Relaxed crystal structures

Hg3Se2Br2 (I213), relaxed in r2SCAN+D4:
{"group": "I2_13", "cell": {"a": 9.392}, "sites": [["Hg", "12b", 0.3004, 0, 0.25], ["Se", "8a", 0.2676, 0.2676, 0.2676], ["Br", "8a", 0.0088, 0.0088, 0.0088]]}

IrSeBr (Pnma), no spin, relaxed in r2SCAN+D4:
{"group": "Pnma", "cell": {"a": 12.683, "b": 3.637, "c": 5.816}, "sites": [["Ir", "4c", 0.8772, 0.25, -0.0053], ["Se", "4c", 0.0402, 0.25, 0.2162], ["Br", "4c", 0.1978, 0.25, 0.7275]]}

IrSe2Br (Pca21), relaxed in r2SCAN+D4:
{"group": "Pca2_1", "cell": {"a": 5.909, "b": 9.999, "c": 5.938}, "sites": [["Ir", "4a", 0.0124, 0.857, 0], ["Se", "4a", 0.6176, 0.917, 0.8908], ["Se", "4a", 0.1164, 0.7712, 0.6278], ["Br", "4a", 0.9247, 0.62, 0.1096]]}

Au3SeBr (R3m), relaxed in r2SCAN+D4:
{"group": "R3m", "cell": {"a": 7.351, "c": 8.601}, "sites": [["Au", "9b", 0.5047, 0.4953, 0], ["Se", "3a", 0, 0, 0.8047], ["Br", "3a", 0, 0, 0.196]]}

IrSe2Br (P21/c), relaxed in r2SCAN+D4:
{"group": "P2_1/c", "cell": {"a": 10.199, "b": 5.919, "c": 6.024, "beta": 98.37}, "sites": [["Ir", "4e", 0.8552, -0.0112, 0.7768], ["Se", "4e", 0.9125, 0.3792, 0.6725], ["Se", "4e", 0.7763, 0.6189, 0.8847], ["Br", "4e", 0.6176, 0.0774, 0.8008]]}

IrSe2Br (Pnma), relaxed in r2SCAN+D4:
{"group": "Pnma", "cell": {"a": 6.008, "b": 9.441, "c": 5.996}, "sites": [["Ir", "4a", 0, 0, 0], ["Se", "8d", 0.3807, 0.0706, 0.1178], ["Br", "4c", 0.8878, 0.25, 0.8916]]}
